Relaxed structures from a DFT study of NH2 adsorbed on bare TiN(100)

They can include metastable forms and reference structures, such as a clean host or a free molecule. Learned potentials proposed many of the starting structures, and made any amorphous part.

A slab (H2N53Ti52), relaxed in rev-vdW-DF2 with the first 52 atoms held:
107
Lattice="10.7851 0 0 0 10.7851 0 0 0 23.0322" pbc="T T F"
N 0 0 5.007
Ti 2.074 0.415 5.007
N 4.148 0.829 5.007
Ti 6.222 1.245 5.007
N 8.297 1.659 5.007
Ti 10.37 2.074 5.007
N 1.659 2.489 5.007
Ti 3.733 2.904 5.007
N 5.807 3.319 5.007
Ti 7.881 3.733 5.007
N 9.955 4.148 5.007
Ti 1.245 4.563 5.007
N 3.319 4.978 5.007
Ti 5.393 5.393 5.007
N 7.466 5.807 5.007
Ti 9.54 6.222 5.007
N 0.829 6.637 5.007
Ti 2.904 7.052 5.007
N 4.978 7.466 5.007
Ti 7.052 7.881 5.007
N 9.126 8.297 5.007
Ti 0.415 8.711 5.007
N 2.489 9.126 5.007
Ti 4.563 9.54 5.007
N 6.637 9.955 5.007
Ti 8.711 10.37 5.007
Ti 0 0 7.122
N 2.074 0.415 7.122
Ti 4.148 0.829 7.122
N 6.222 1.245 7.122
Ti 8.297 1.659 7.122
N 10.37 2.074 7.122
Ti 1.659 2.489 7.122
N 3.733 2.904 7.122
Ti 5.807 3.319 7.122
N 7.881 3.733 7.122
Ti 9.955 4.148 7.122
N 1.245 4.563 7.122
Ti 3.319 4.978 7.122
N 5.393 5.393 7.122
Ti 7.466 5.807 7.122
N 9.54 6.222 7.122
Ti 0.829 6.637 7.122
N 2.904 7.052 7.122
Ti 4.978 7.466 7.122
N 7.052 7.881 7.122
Ti 9.126 8.297 7.122
N 0.415 8.711 7.122
Ti 2.489 9.126 7.122
N 4.563 9.54 7.122
Ti 6.637 9.955 7.122
N 8.711 10.37 7.122
Ti 2.049 0.412 9.222
Ti 6.229 1.246 9.226
Ti 10.377 2.037 9.241
Ti 3.734 2.904 9.232
Ti 7.884 3.735 9.232
Ti 1.244 4.559 9.23
Ti 5.393 5.393 9.232
Ti 9.541 6.226 9.23
Ti 2.901 7.05 9.232
Ti 7.051 7.881 9.232
Ti 0.407 8.748 9.241
Ti 4.556 9.539 9.227
Ti 8.736 10.373 9.223
N 0 0 9.277
N 4.144 0.829 9.252
N 8.299 1.659 9.253
N 1.659 2.488 9.254
N 5.809 3.318 9.251
N 9.958 4.14 9.255
N 3.317 4.977 9.251
N 7.468 5.808 9.251
N 0.827 6.645 9.255
N 4.976 7.467 9.251
N 9.126 8.298 9.254
N 2.486 9.126 9.253
N 6.641 9.956 9.252
Ti 4.16 0.832 11.236
Ti 8.295 1.653 11.244
Ti 1.664 2.484 11.244
Ti 5.809 3.317 11.244
Ti 9.956 4.153 11.242
Ti 3.316 4.978 11.244
Ti 7.469 5.807 11.244
Ti 0.829 6.632 11.242
Ti 4.976 7.468 11.244
Ti 9.122 8.301 11.245
Ti 2.49 9.133 11.244
Ti 6.625 9.953 11.236
N 2.097 0.421 11.334
N 8.688 10.364 11.334
N 6.225 1.244 11.396
N 10.369 2.076 11.396
N 3.736 2.902 11.396
N 7.882 3.735 11.394
N 1.244 4.562 11.396
N 5.393 5.393 11.396
N 9.541 6.223 11.396
N 2.903 7.05 11.394
N 7.049 7.883 11.396
N 0.416 8.709 11.397
N 4.561 9.541 11.396
Ti 0 0 11.581
N 0 0.004 13.532
H 10.626 0.822 14.121
H 0.159 9.974 14.126

A slab (H2N53Ti52), relaxed in vdW-DF2 with the first 52 atoms held:
107
Lattice="11.0371 0 0 0 11.0371 0 0 0 23.5704" pbc="T T F"
N 0 0 5.124
Ti 2.122 0.424 5.124
N 4.245 0.849 5.124
Ti 6.367 1.274 5.124
N 8.491 1.698 5.124
Ti 10.613 2.122 5.124
N 1.698 2.547 5.124
Ti 3.821 2.972 5.124
N 5.943 3.396 5.124
Ti 8.065 3.821 5.124
N 10.188 4.245 5.124
Ti 1.274 4.67 5.124
N 3.396 5.094 5.124
Ti 5.519 5.519 5.124
N 7.641 5.943 5.124
Ti 9.763 6.367 5.124
N 0.849 6.792 5.124
Ti 2.972 7.217 5.124
N 5.094 7.641 5.124
Ti 7.217 8.065 5.124
N 9.339 8.491 5.124
Ti 0.424 8.915 5.124
N 2.547 9.339 5.124
Ti 4.67 9.763 5.124
N 6.792 10.188 5.124
Ti 8.915 10.613 5.124
Ti 0 0 7.288
N 2.122 0.424 7.288
Ti 4.245 0.849 7.288
N 6.367 1.274 7.288
Ti 8.491 1.698 7.288
N 10.613 2.122 7.288
Ti 1.698 2.547 7.288
N 3.821 2.972 7.288
Ti 5.943 3.396 7.288
N 8.065 3.821 7.288
Ti 10.188 4.245 7.288
N 1.274 4.67 7.288
Ti 3.396 5.094 7.288
N 5.519 5.519 7.288
Ti 7.641 5.943 7.288
N 9.763 6.367 7.288
Ti 0.849 6.792 7.288
N 2.972 7.217 7.288
Ti 5.094 7.641 7.288
N 7.217 8.065 7.288
Ti 9.339 8.491 7.288
N 0.424 8.915 7.288
Ti 2.547 9.339 7.288
N 4.67 9.763 7.288
Ti 6.792 10.188 7.288
N 8.915 10.613 7.288
Ti 2.086 0.42 9.447
Ti 6.377 1.274 9.444
Ti 1.272 4.663 9.448
Ti 9.766 6.374 9.448
Ti 4.66 9.763 9.444
Ti 8.951 10.617 9.447
N 0 0 9.482
N 4.242 0.848 9.482
N 8.493 1.698 9.48
Ti 10.622 2.073 9.461
N 1.698 2.546 9.48
Ti 3.822 2.971 9.451
N 5.946 3.395 9.478
Ti 8.069 3.823 9.451
N 10.191 4.237 9.485
N 3.394 5.093 9.479
Ti 5.519 5.519 9.45
N 7.643 5.944 9.479
N 0.846 6.8 9.485
Ti 2.968 7.214 9.45
N 5.091 7.642 9.478
Ti 7.216 8.066 9.451
N 9.34 8.491 9.48
Ti 0.415 8.964 9.461
N 2.544 9.339 9.48
N 6.795 10.189 9.482
Ti 4.261 0.854 11.507
Ti 8.491 1.688 11.513
Ti 1.701 2.539 11.514
Ti 5.946 3.396 11.514
Ti 10.187 4.254 11.512
Ti 3.393 5.093 11.515
Ti 7.644 5.944 11.515
Ti 0.85 6.783 11.512
Ti 5.091 7.641 11.514
Ti 9.336 8.498 11.514
Ti 2.547 9.348 11.513
Ti 6.775 10.183 11.507
N 2.141 0.43 11.596
N 8.067 3.822 11.65
N 2.97 7.215 11.65
N 8.896 10.607 11.596
N 6.369 1.273 11.652
N 10.613 2.116 11.658
N 3.823 2.97 11.652
N 1.273 4.67 11.652
N 5.519 5.519 11.651
N 9.764 6.367 11.652
N 7.214 8.067 11.652
N 0.424 8.921 11.658
N 4.668 9.764 11.652
Ti 0 0 11.923
N 0.001 11.03 13.892
H 10.877 0.802 14.486
H 0.164 10.215 14.476

A slab (H2N53Ti52), relaxed in RPBE with the first 52 atoms held:
107
Lattice="10.896 0 0 0 10.896 0 0 0 23.2691" pbc="T T F"
N 0 0 5.058
Ti 2.095 0.419 5.058
N 4.191 0.838 5.058
Ti 6.286 1.258 5.058
N 8.382 1.676 5.058
Ti 10.477 2.095 5.058
N 1.676 2.514 5.058
Ti 3.772 2.934 5.058
N 5.867 3.353 5.058
Ti 7.962 3.772 5.058
N 10.057 4.191 5.058
Ti 1.258 4.61 5.058
N 3.353 5.029 5.058
Ti 5.448 5.448 5.058
N 7.543 5.867 5.058
Ti 9.639 6.286 5.058
N 0.838 6.706 5.058
Ti 2.934 7.124 5.058
N 5.029 7.543 5.058
Ti 7.124 7.962 5.058
N 9.22 8.382 5.058
Ti 0.419 8.801 5.058
N 2.514 9.22 5.058
Ti 4.61 9.639 5.058
N 6.706 10.057 5.058
Ti 8.801 10.477 5.058
Ti 0 0 7.195
N 2.095 0.419 7.195
Ti 4.191 0.838 7.195
N 6.286 1.258 7.195
Ti 8.382 1.676 7.195
N 10.477 2.095 7.195
Ti 1.676 2.514 7.195
N 3.772 2.934 7.195
Ti 5.867 3.353 7.195
N 7.962 3.772 7.195
Ti 10.057 4.191 7.195
N 1.258 4.61 7.195
Ti 3.353 5.029 7.195
N 5.448 5.448 7.195
Ti 7.543 5.867 7.195
N 9.639 6.286 7.195
Ti 0.838 6.706 7.195
N 2.934 7.124 7.195
Ti 5.029 7.543 7.195
N 7.124 7.962 7.195
Ti 9.22 8.382 7.195
N 0.419 8.801 7.195
Ti 2.514 9.22 7.195
N 4.61 9.639 7.195
Ti 6.706 10.057 7.195
N 8.801 10.477 7.195
Ti 2.066 0.415 9.323
N 4.186 0.838 9.345
Ti 6.294 1.258 9.325
N 8.385 1.675 9.347
Ti 10.485 2.053 9.341
N 1.675 2.512 9.347
Ti 3.773 2.934 9.331
N 5.869 3.352 9.343
Ti 7.966 3.774 9.33
N 10.06 4.183 9.348
Ti 1.256 4.604 9.329
N 3.351 5.028 9.344
Ti 5.448 5.448 9.33
N 7.545 5.868 9.344
Ti 9.64 6.292 9.329
N 0.835 6.713 9.348
Ti 2.93 7.122 9.33
N 5.027 7.544 9.343
Ti 7.123 7.962 9.331
N 9.22 8.384 9.347
Ti 0.411 8.843 9.341
N 2.511 9.22 9.347
Ti 4.602 9.637 9.325
N 6.71 10.058 9.345
Ti 8.83 10.481 9.323
N 0 0 9.371
Ti 4.205 0.841 11.342
Ti 5.868 3.352 11.35
Ti 10.058 4.197 11.348
Ti 0.838 6.699 11.348
Ti 5.028 7.544 11.35
Ti 6.691 10.055 11.342
Ti 8.379 1.669 11.351
Ti 1.681 2.509 11.352
Ti 3.349 5.029 11.35
Ti 7.546 5.867 11.35
Ti 9.215 8.387 11.352
Ti 2.517 9.227 11.351
N 2.119 0.425 11.459
N 6.288 1.257 11.521
N 10.475 2.098 11.521
N 3.774 2.933 11.521
N 7.963 3.774 11.518
N 1.257 4.61 11.521
N 5.448 5.448 11.521
N 9.639 6.286 11.521
N 2.933 7.122 11.518
N 7.122 7.963 11.521
N 0.421 8.798 11.521
N 4.608 9.639 11.521
N 8.777 10.471 11.459
Ti 0 0 11.726
N 0 0 13.696
H 10.733 0.812 14.289
H 0.162 10.083 14.289
